Relaxed structures from a DFT study of V on Si's site at the Lomer edge dislocation in Si (Fd-3m)

They can include metastable forms and reference structures, such as a clean host or a free molecule. Learned potentials proposed many of the starting structures, and made any amorphous part.

The defect in the dipole's cell (Si559V, net moment 3 μB), relaxed in r2SCAN:
560
Lattice="19.118 -19.3038 -1.9265 19.1181 19.3038 1.9234 0 0 15.3992" pbc="T T T"
Si 19.137 -17.24 -0.001
Si 21.176 -15.865 -0.002
Si 17.301 -15.845 -0.002
Si 15.875 -11.683 -0.001
Si 19.613 -11.741 -0.001
Si 23.461 -11.731 -0.002
Si 12.078 -11.619 0
Si 25.445 -10.368 -0.001
Si 14.004 -10.335 -0.001
Si 17.767 -10.32 -0.001
Si 21.541 -10.346 -0.001
Si 8.274 -6.465 0
Si 12.116 -6.467 0
Si 15.819 -6.319 0
Si 19.535 -6.188 -0.001
Si 23.406 -6.155 0.002
Si 27.358 -6.03 -0.001
Si 31.281 -6.034 -0.001
Si 10.195 -5.232 0
Si 6.493 -5.014 0
Si 13.9 -5.019 0
Si 17.576 -4.822 0
Si 21.403 -4.798 0
Si 25.303 -4.725 0.003
Si 33.342 -4.739 -0.003
Si 29.321 -4.568 -0.001
Si 9.008 -1.235 0
Si 11.392 -1.237 0.001
Si 5.408 -0.758 0.001
Si 14.996 -0.759 0.001
Si 1.535 -0.702 0.002
Si 18.881 -0.7 0.003
Si 35.901 -0.663 -0.001
Si 22.785 -0.631 0.022
Si 31.979 -0.558 -0.012
Si 26.75 -0.501 -0.026
Si 18.839 -18.59 1.924
Si 17.541 -14.489 1.919
Si 21.374 -14.494 1.922
Si 19.503 -13.111 1.921
Si 23.382 -13.135 1.922
Si 15.785 -12.999 1.919
Si 10.191 -9.011 1.921
Si 14.026 -9.035 1.916
Si 17.776 -8.982 1.923
Si 21.548 -8.952 1.922
Si 25.449 -8.931 1.923
Si 29.315 -8.926 1.923
Si 8.263 -7.741 1.924
Si 12.121 -7.745 1.922
Si 15.874 -7.64 1.921
Si 19.624 -7.559 1.923
Si 23.47 -7.565 1.923
Si 27.379 -7.481 1.923
Si 10.198 -3.986 1.924
Si 6.587 -3.713 1.925
Si 13.812 -3.716 1.924
Si 17.398 -3.46 1.923
Si 21.234 -3.424 1.923
Si 25.193 -3.31 1.923
Si 33.471 -3.343 1.923
Si 29.342 -3.1 1.923
Si 8.511 -2.469 1.925
Si 11.889 -2.473 1.925
Si 4.987 -2.092 1.925
Si 15.413 -2.096 1.924
Si 19.211 -2.053 1.924
Si 23.085 -2.011 1.924
Si 35.572 -2.018 1.923
Si 27.103 -1.854 1.923
Si 31.582 -1.891 1.923
V 26.76 1.48 1.923
Si 7.932 1.901 1.925
Si 12.467 1.899 1.925
Si 3.911 2.029 1.925
Si 16.495 2.028 1.924
Si 20.402 2.068 1.925
Si 34.391 2.108 1.922
Si 24.271 2.218 1.924
Si 30.766 2.508 1.923
Si 10.197 3.114 1.925
Si 6.029 3.346 1.925
Si 14.369 3.344 1.925
Si 18.346 3.444 1.924
Si 22.209 3.512 1.925
Si 28.604 3.46 1.923
Si 32.751 3.72 1.923
Si 25.979 3.862 1.923
Si 8.255 7.485 1.925
Si 12.134 7.484 1.925
Si 16.043 7.571 1.925
Si 19.885 7.571 1.924
Si 23.614 7.638 1.923
Si 27.375 7.737 1.923
Si 10.195 8.927 1.925
Si 14.061 8.934 1.925
Si 17.959 8.961 1.925
Si 21.725 8.997 1.924
Si 25.462 9.015 1.923
Si 29.302 9.006 1.923
Si 23.684 13.002 1.924
Si 16.116 13.137 1.924
Si 19.978 13.115 1.924
Si 18.114 14.502 1.924
Si 21.93 14.494 1.924
Si 29.153 5.012 3.703
Si 19.189 -17.245 3.848
Si 21.207 -15.864 3.848
Si 17.376 -15.842 3.848
Si 15.871 -11.685 3.842
Si 19.611 -11.741 3.845
Si 23.461 -11.731 3.846
Si 12.056 -11.644 3.79
Si 13.988 -10.353 3.818
Si 25.445 -10.368 3.847
Si 17.764 -10.321 3.845
Si 21.54 -10.346 3.845
Si 8.276 -6.466 3.849
Si 12.116 -6.469 3.846
Si 15.82 -6.319 3.844
Si 19.536 -6.189 3.846
Si 23.406 -6.155 3.843
Si 27.359 -6.03 3.847
Si 31.281 -6.034 3.848
Si 10.197 -5.232 3.849
Si 6.494 -5.015 3.849
Si 13.9 -5.02 3.847
Si 17.576 -4.822 3.846
Si 21.403 -4.798 3.846
Si 25.303 -4.725 3.842
Si 33.342 -4.739 3.849
Si 29.321 -4.568 3.847
Si 9.009 -1.236 3.849
Si 11.393 -1.239 3.85
Si 5.409 -0.758 3.849
Si 14.996 -0.76 3.847
Si 1.535 -0.702 3.849
Si 18.879 -0.703 3.846
Si 35.9 -0.663 3.846
Si 22.784 -0.632 3.826
Si 7.545 0.549 3.85
Si 12.856 0.547 3.849
Si 16.808 0.671 3.848
Si 20.7 0.717 3.848
Si 24.609 0.81 3.849
Si 10.195 4.574 3.849
Si 6.161 4.744 3.849
Si 14.228 4.741 3.849
Si 18.126 4.81 3.849
Si 32.969 5.016 3.838
Si 8.228 6.036 3.849
Si 12.16 6.035 3.849
Si 16.119 6.168 3.849
Si 19.983 6.204 3.848
Si 31.083 6.327 3.787
Si 21.726 10.33 3.85
Si 25.459 10.3 3.848
Si 14.062 10.37 3.85
Si 16.041 11.736 3.85
Si 19.881 11.748 3.849
Si 23.617 11.689 3.848
Si 12.135 11.821 3.849
Si 22.119 15.85 3.849
Si 18.294 15.871 3.849
Si 20.309 17.255 3.849
Si 10.198 -10.281 3.852
Si 31.979 -0.558 3.858
Si 26.749 -0.501 3.872
Si 3.598 0.673 3.85
Si 34.085 0.76 3.851
Si 30.55 1.241 3.872
Si 28.217 1.308 3.9
Si 21.943 4.835 3.861
Si 25.614 5.068 3.868
Si 23.68 6.334 3.853
Si 27.41 6.484 3.867
Si 17.96 10.351 3.85
Si 14.021 -9.046 5.748
Si 18.846 -18.588 5.774
Si 17.571 -14.483 5.772
Si 21.388 -14.492 5.772
Si 19.523 -13.105 5.773
Si 23.391 -13.133 5.772
Si 15.821 -12.987 5.775
Si 10.201 -9.002 5.776
Si 17.776 -8.983 5.769
Si 21.548 -8.952 5.769
Si 25.448 -8.931 5.771
Si 29.315 -8.926 5.772
Si 8.266 -7.741 5.773
Si 12.129 -7.74 5.774
Si 15.869 -7.648 5.76
Si 19.623 -7.559 5.77
Si 23.47 -7.564 5.768
Si 27.378 -7.481 5.771
Si 10.198 -3.988 5.774
Si 6.587 -3.713 5.774
Si 13.812 -3.717 5.772
Si 17.394 -3.465 5.773
Si 21.236 -3.416 5.764
Si 25.176 -3.331 5.769
Si 33.469 -3.345 5.777
Si 29.329 -3.111 5.775
Si 8.511 -2.471 5.774
Si 11.889 -2.474 5.774
Si 4.987 -2.092 5.775
Si 15.412 -2.096 5.772
Si 19.206 -2.053 5.772
Si 23.084 -1.995 5.762
Si 35.568 -2.015 5.772
Si 27.079 -1.891 5.787
Si 31.575 -1.9 5.78
Si 7.938 1.9 5.774
Si 12.457 1.897 5.774
Si 3.932 2.027 5.774
Si 16.464 2.023 5.773
Si 20.326 2.057 5.773
Si 24.131 2.121 5.779
Si 34.509 2.101 5.773
Si 27.63 2.461 5.823
Si 30.997 2.497 5.785
Si 10.196 3.113 5.774
Si 6.04 3.346 5.774
Si 14.353 3.343 5.774
Si 18.305 3.438 5.773
Si 22.132 3.466 5.776
Si 25.728 3.739 5.776
Si 32.919 3.731 5.775
Si 29.292 4 5.765
Si 8.255 7.485 5.774
Si 12.134 7.483 5.774
Si 16.044 7.571 5.774
Si 19.888 7.569 5.775
Si 23.617 7.638 5.78
Si 27.393 7.763 5.781
Si 10.195 8.926 5.774
Si 14.062 8.934 5.774
Si 17.961 8.959 5.774
Si 21.727 8.996 5.776
Si 25.463 9.017 5.773
Si 23.684 13.002 5.773
Si 16.116 13.137 5.775
Si 19.978 13.115 5.775
Si 18.114 14.502 5.775
Si 21.93 14.494 5.774
Si 19.194 -17.244 7.699
Si 21.211 -15.862 7.698
Si 17.384 -15.838 7.698
Si 15.89 -11.673 7.7
Si 19.623 -11.736 7.698
Si 23.466 -11.73 7.697
Si 12.12 -11.557 7.699
Si 25.447 -10.367 7.697
Si 10.197 -10.281 7.7
Si 14.04 -10.294 7.699
Si 17.78 -10.312 7.7
Si 21.548 -10.341 7.697
Si 8.277 -6.467 7.699
Si 12.123 -6.466 7.698
Si 15.809 -6.338 7.698
Si 19.534 -6.189 7.694
Si 23.398 -6.163 7.694
Si 27.354 -6.036 7.698
Si 31.28 -6.038 7.698
Si 10.199 -5.235 7.699
Si 6.495 -5.015 7.699
Si 13.903 -5.018 7.698
Si 17.567 -4.834 7.696
Si 21.402 -4.795 7.691
Si 25.294 -4.738 7.695
Si 33.342 -4.743 7.7
Si 29.317 -4.575 7.699
Si 9.007 -1.238 7.699
Si 11.39 -1.241 7.699
Si 5.41 -0.759 7.7
Si 14.985 -0.764 7.698
Si 1.538 -0.704 7.7
Si 18.856 -0.71 7.698
Si 22.735 -0.659 7.698
Si 35.902 -0.663 7.698
Si 26.671 -0.543 7.708
Si 31.964 -0.542 7.7
Si 7.547 0.549 7.699
Si 12.849 0.547 7.699
Si 3.602 0.673 7.7
Si 16.793 0.67 7.699
Si 20.667 0.711 7.698
Si 24.543 0.774 7.7
Si 34.094 0.769 7.699
Si 28.131 1.235 7.728
Si 30.508 1.248 7.701
Si 10.196 4.574 7.699
Si 6.167 4.744 7.699
Si 14.225 4.741 7.699
Si 18.121 4.81 7.698
Si 21.937 4.823 7.7
Si 25.616 5.037 7.7
Si 33.013 5.031 7.699
Si 29.308 5.236 7.698
Si 8.231 6.037 7.699
Si 12.16 6.035 7.699
Si 16.117 6.168 7.699
Si 19.983 6.2 7.699
Si 23.686 6.32 7.699
Si 27.398 6.485 7.702
Si 31.221 6.471 7.695
Si 17.961 10.35 7.7
Si 21.727 10.33 7.7
Si 25.46 10.302 7.697
Si 14.062 10.369 7.699
Si 16.042 11.735 7.7
Si 19.881 11.748 7.7
Si 23.617 11.69 7.698
Si 12.135 11.82 7.699
Si 18.292 15.874 7.699
Si 22.118 15.851 7.698
Si 20.308 17.257 7.698
Si 18.846 -18.588 9.623
Si 17.571 -14.483 9.624
Si 21.389 -14.492 9.624
Si 19.524 -13.104 9.624
Si 23.391 -13.132 9.623
Si 15.82 -12.987 9.623
Si 10.201 -9.001 9.623
Si 17.779 -8.979 9.628
Si 21.547 -8.951 9.624
Si 25.447 -8.932 9.623
Si 29.314 -8.928 9.623
Si 8.266 -7.74 9.626
Si 12.129 -7.738 9.624
Si 15.87 -7.645 9.637
Si 19.626 -7.553 9.625
Si 23.468 -7.564 9.624
Si 27.377 -7.484 9.623
Si 10.197 -3.988 9.624
Si 6.586 -3.714 9.624
Si 13.809 -3.719 9.625
Si 17.388 -3.469 9.621
Si 21.222 -3.431 9.623
Si 25.165 -3.346 9.622
Si 33.466 -3.342 9.623
Si 29.32 -3.114 9.623
Si 8.509 -2.471 9.624
Si 11.887 -2.475 9.624
Si 4.988 -2.092 9.625
Si 15.407 -2.097 9.624
Si 19.199 -2.058 9.622
Si 23.065 -2.016 9.623
Si 35.569 -2.017 9.622
Si 27.062 -1.908 9.623
Si 31.571 -1.894 9.623
Si 7.939 1.9 9.624
Si 12.454 1.897 9.624
Si 3.935 2.027 9.625
Si 16.458 2.023 9.624
Si 20.316 2.056 9.623
Si 24.114 2.11 9.623
Si 34.516 2.104 9.622
Si 27.619 2.478 9.622
Si 31.002 2.481 9.623
Si 10.196 3.113 9.624
Si 6.042 3.347 9.624
Si 14.35 3.344 9.624
Si 18.299 3.439 9.624
Si 22.124 3.465 9.624
Si 25.707 3.735 9.623
Si 32.92 3.73 9.623
Si 29.307 3.99 9.623
Si 8.257 7.485 9.624
Si 12.134 7.483 9.624
Si 16.044 7.57 9.624
Si 19.886 7.568 9.624
Si 23.617 7.633 9.623
Si 27.384 7.76 9.623
Si 10.196 8.927 9.624
Si 14.062 8.934 9.624
Si 17.961 8.958 9.624
Si 21.728 8.993 9.624
Si 25.46 9.02 9.623
Si 23.685 13.003 9.623
Si 16.116 13.136 9.625
Si 19.978 13.116 9.624
Si 18.113 14.503 9.624
Si 21.93 14.495 9.623
Si 14.022 -9.045 9.65
Si 19.189 -17.245 11.549
Si 21.207 -15.863 11.548
Si 17.376 -15.842 11.548
Si 23.46 -11.731 11.549
Si 25.444 -10.367 11.549
Si 10.198 -10.281 11.547
Si 27.355 -6.035 11.548
Si 31.28 -6.037 11.548
Si 33.342 -4.742 11.546
Si 29.317 -4.575 11.547
Si 9.007 -1.238 11.549
Si 11.39 -1.24 11.549
Si 5.41 -0.759 11.55
Si 14.985 -0.762 11.549
Si 1.538 -0.704 11.55
Si 18.856 -0.711 11.548
Si 22.735 -0.659 11.549
Si 35.902 -0.663 11.547
Si 26.671 -0.543 11.537
Si 31.964 -0.542 11.546
Si 7.546 0.55 11.549
Si 12.849 0.547 11.549
Si 3.602 0.673 11.55
Si 16.793 0.67 11.549
Si 20.666 0.711 11.547
Si 24.542 0.774 11.547
Si 34.094 0.769 11.545
Si 28.131 1.235 11.517
Si 30.508 1.248 11.545
Si 10.196 4.574 11.55
Si 6.167 4.745 11.549
Si 14.225 4.741 11.55
Si 18.121 4.81 11.549
Si 21.937 4.823 11.547
Si 25.616 5.037 11.546
Si 33.013 5.031 11.547
Si 29.307 5.236 11.548
Si 8.231 6.037 11.55
Si 12.16 6.036 11.55
Si 16.117 6.168 11.55
Si 19.983 6.2 11.549
Si 23.686 6.319 11.547
Si 27.398 6.485 11.544
Si 17.961 10.349 11.549
Si 21.727 10.331 11.547
Si 25.46 10.302 11.55
Si 14.062 10.369 11.549
Si 16.042 11.733 11.549
Si 19.881 11.749 11.548
Si 23.617 11.691 11.548
Si 12.134 11.819 11.549
Si 18.292 15.872 11.549
Si 22.118 15.85 11.549
Si 20.308 17.256 11.548
Si 15.872 -11.684 11.555
Si 19.612 -11.739 11.552
Si 12.056 -11.643 11.609
Si 13.988 -10.352 11.58
Si 17.766 -10.319 11.551
Si 21.541 -10.344 11.55
Si 8.275 -6.465 11.551
Si 12.116 -6.468 11.552
Si 15.82 -6.318 11.555
Si 19.537 -6.185 11.553
Si 23.4 -6.161 11.551
Si 10.197 -5.232 11.55
Si 6.494 -5.014 11.55
Si 13.9 -5.019 11.552
Si 17.576 -4.82 11.552
Si 21.404 -4.793 11.555
Si 25.295 -4.737 11.551
Si 31.221 6.471 11.551
Si 27.63 2.46 13.422
Si 18.839 -18.59 13.473
Si 17.541 -14.489 13.477
Si 21.374 -14.494 13.474
Si 19.504 -13.11 13.475
Si 23.382 -13.135 13.474
Si 15.785 -12.998 13.478
Si 10.191 -9.01 13.478
Si 14.026 -9.035 13.482
Si 17.776 -8.982 13.475
Si 21.548 -8.951 13.476
Si 25.448 -8.931 13.474
Si 29.314 -8.926 13.473
Si 8.263 -7.741 13.475
Si 12.121 -7.745 13.477
Si 15.874 -7.64 13.477
Si 19.624 -7.559 13.475
Si 23.47 -7.563 13.477
Si 27.378 -7.481 13.474
Si 10.197 -3.985 13.475
Si 6.586 -3.712 13.475
Si 13.811 -3.716 13.476
Si 17.397 -3.458 13.477
Si 21.237 -3.414 13.483
Si 25.177 -3.331 13.476
Si 33.469 -3.345 13.469
Si 29.329 -3.111 13.47
Si 8.51 -2.469 13.475
Si 11.888 -2.472 13.475
Si 4.987 -2.091 13.475
Si 15.411 -2.094 13.475
Si 19.209 -2.049 13.477
Si 23.085 -1.994 13.484
Si 35.568 -2.015 13.472
Si 27.079 -1.891 13.459
Si 31.575 -1.9 13.465
Si 7.938 1.9 13.475
Si 12.457 1.897 13.475
Si 3.932 2.027 13.475
Si 16.464 2.024 13.474
Si 20.326 2.056 13.474
Si 24.131 2.121 13.468
Si 34.509 2.101 13.471
Si 30.996 2.497 13.461
Si 10.196 3.113 13.475
Si 6.04 3.347 13.474
Si 14.353 3.344 13.475
Si 18.305 3.439 13.475
Si 22.132 3.466 13.471
Si 25.728 3.738 13.47
Si 32.919 3.731 13.47
Si 29.291 4 13.481
Si 8.255 7.485 13.475
Si 12.134 7.483 13.475
Si 16.044 7.57 13.475
Si 19.888 7.569 13.473
Si 23.617 7.638 13.467
Si 27.393 7.764 13.464
Si 10.195 8.926 13.475
Si 14.062 8.934 13.475
Si 17.961 8.958 13.475
Si 21.727 8.996 13.471
Si 25.463 9.017 13.474
Si 23.683 13.003 13.474
Si 16.116 13.136 13.473
Si 19.978 13.115 13.473
Si 18.113 14.502 13.474
Si 21.929 14.495 13.474
Si 28.217 1.307 15.345
Si 7.545 0.55 15.399
Si 12.856 0.548 15.399
Si 3.598 0.673 15.4
Si 16.809 0.672 15.399
Si 20.701 0.719 15.4
Si 24.61 0.81 15.397
Si 34.086 0.76 15.393
Si 30.55 1.241 15.374
Si 10.195 4.575 15.399
Si 6.16 4.744 15.399
Si 14.227 4.741 15.4
Si 18.126 4.81 15.399
Si 21.943 4.834 15.387
Si 32.969 5.016 15.407
Si 25.614 5.068 15.378
Si 8.228 6.037 15.4
Si 12.16 6.035 15.4
Si 16.119 6.168 15.4
Si 19.983 6.204 15.4
Si 23.68 6.334 15.393
Si 27.41 6.484 15.379
Si 21.726 10.33 15.397
Si 25.459 10.3 15.399
Si 14.062 10.37 15.399
Si 17.96 10.35 15.399
Si 16.041 11.735 15.399
Si 19.881 11.748 15.398
Si 23.617 11.689 15.398
Si 12.134 11.82 15.4
Si 18.291 15.873 15.399
Si 22.117 15.851 15.399
Si 20.307 17.258 15.399
Si 29.152 5.012 15.543
Si 31.083 6.328 15.458
